Relaxed structures: Mn2Pd3Ag4Au2

In Mn2Pd3Ag4Au2, the spins of the Mn atoms were started parallel, alternating in sign from one plane of Mn to the next, or absent. Indices refer to the conventional cell of the ordered crystal (C2/m). The atoms, the lattice and the sizes of the moments relaxed in each state.

Mn2Pd3Ag4Au2 (C2/m), spins ferromagnetic, relaxed in r2SCAN:
{"group": "C2/m", "cell": {"a": 8.878, "b": 4.021, "c": 10.433, "beta": 106.53}, "sites": [["Ag", "4i", 0.1361, 0.5, 0.4578], ["Ag", "4i", 0.227, 0.5, 0.0908], ["Au", "4i", 0.041, 0.5, 0.8151], ["Mn", "4i", 0.1818, 0, 0.2726], ["Pd", "2a", 0, 0, 0], ["Pd", "4i", 0.0954, 0, 0.64]]}

Mn2Pd3Ag4Au2 (C2/m), spins ferromagnetic, relaxed in PBEsol:
{"group": "C2/m", "cell": {"a": 8.807, "b": 3.957, "c": 10.257, "beta": 106.25}, "sites": [["Ag", "4i", 0.1368, 0.5, 0.457], ["Ag", "4i", 0.2267, 0.5, 0.0918], ["Au", "4i", 0.0415, 0.5, 0.8153], ["Mn", "4i", 0.1824, 0, 0.2735], ["Pd", "2a", 0, 0, 0], ["Pd", "4i", 0.0943, 0, 0.6393]]}

Mn2Pd3Ag4Au2 (C2/m), spins ferromagnetic, relaxed in HSE06:
{"group": "C2/m", "cell": {"a": 8.922, "b": 4.068, "c": 10.478, "beta": 106.51}, "sites": [["Ag", "4i", 0.135, 0.5, 0.4575], ["Ag", "4i", 0.2269, 0.5, 0.0901], ["Au", "4i", 0.0423, 0.5, 0.8163], ["Mn", "4i", 0.1808, 0, 0.2719], ["Pd", "2a", 0, 0, 0], ["Pd", "4i", 0.0954, 0, 0.6409]]}

Mn2Pd3Ag4Au2 (C2/m), spins alternating (001) planes, relaxed in r2SCAN:
{"group": "C2/m", "cell": {"a": 8.864, "b": 4.032, "c": 10.423, "beta": 106.43}, "sites": [["Ag", "4i", 0.1359, 0.5, 0.4579], ["Ag", "4i", 0.2269, 0.5, 0.0907], ["Au", "4i", 0.0416, 0.5, 0.8149], ["Mn", "4i", 0.181, 0, 0.2715], ["Pd", "2a", 0, 0, 0], ["Pd", "4i", 0.0957, 0, 0.6396]]}

Mn2Pd3Ag4Au2 (C2/m), spins alternating (001) planes, relaxed in PBEsol:
{"group": "C2/m", "cell": {"a": 8.8, "b": 3.964, "c": 10.254, "beta": 106.16}, "sites": [["Ag", "4i", 0.1365, 0.5, 0.4573], ["Ag", "4i", 0.2265, 0.5, 0.0917], ["Au", "4i", 0.042, 0.5, 0.8149], ["Mn", "4i", 0.1812, 0, 0.2721], ["Pd", "2a", 0, 0, 0], ["Pd", "4i", 0.0951, 0, 0.639]]}

Mn2Pd3Ag4Au2 (C2/m), spins alternating (001) planes, relaxed in HSE06:
{"group": "C2/m", "cell": {"a": 8.894, "b": 4.081, "c": 10.486, "beta": 106.51}, "sites": [["Ag", "4i", 0.1348, 0.5, 0.4575], ["Ag", "4i", 0.2267, 0.5, 0.0899], ["Au", "4i", 0.0425, 0.5, 0.816], ["Mn", "4i", 0.1803, 0, 0.2713], ["Pd", "2a", 0, 0, 0], ["Pd", "4i", 0.0959, 0, 0.6407]]}

Mn2Pd3Ag4Au2 (C2/m), no spin, relaxed in r2SCAN:
{"group": "C2/m", "cell": {"a": 8.771, "b": 3.873, "c": 10.404, "beta": 106.04}, "sites": [["Ag", "4i", 0.1376, 0.5, 0.4564], ["Ag", "4i", 0.2259, 0.5, 0.093], ["Au", "4i", 0.0388, 0.5, 0.8109], ["Mn", "4i", 0.183, 0, 0.2756], ["Pd", "2a", 0, 0, 0], ["Pd", "4i", 0.0988, 0, 0.6431]]}

Mn2Pd3Ag4Au2 (C2/m), no spin, relaxed in PBEsol:
{"group": "C2/m", "cell": {"a": 8.68, "b": 3.866, "c": 10.227, "beta": 105.79}, "sites": [["Ag", "4i", 0.1382, 0.5, 0.4567], ["Ag", "4i", 0.2248, 0.5, 0.0928], ["Au", "4i", 0.0409, 0.5, 0.811], ["Mn", "4i", 0.181, 0, 0.2738], ["Pd", "2a", 0, 0, 0], ["Pd", "4i", 0.097, 0, 0.6426]]}

Mn2Pd3Ag4Au2 (C2/m), no spin, relaxed in HSE06 (doubtful: it relaxed to a cell whose proportions differ from the given one's by over 8%):
{"group": "C2/m", "cell": {"a": 8.438, "b": 4.159, "c": 10.696, "beta": 109.45}, "sites": [["Ag", "4i", 0.1382, 0.5, 0.4602], ["Ag", "4i", 0.2256, 0.5, 0.0885], ["Au", "4i", 0.0393, 0.5, 0.8108], ["Mn", "4i", 0.1803, 0, 0.27], ["Pd", "2a", 0, 0, 0], ["Pd", "4i", 0.0961, 0, 0.6443]]}
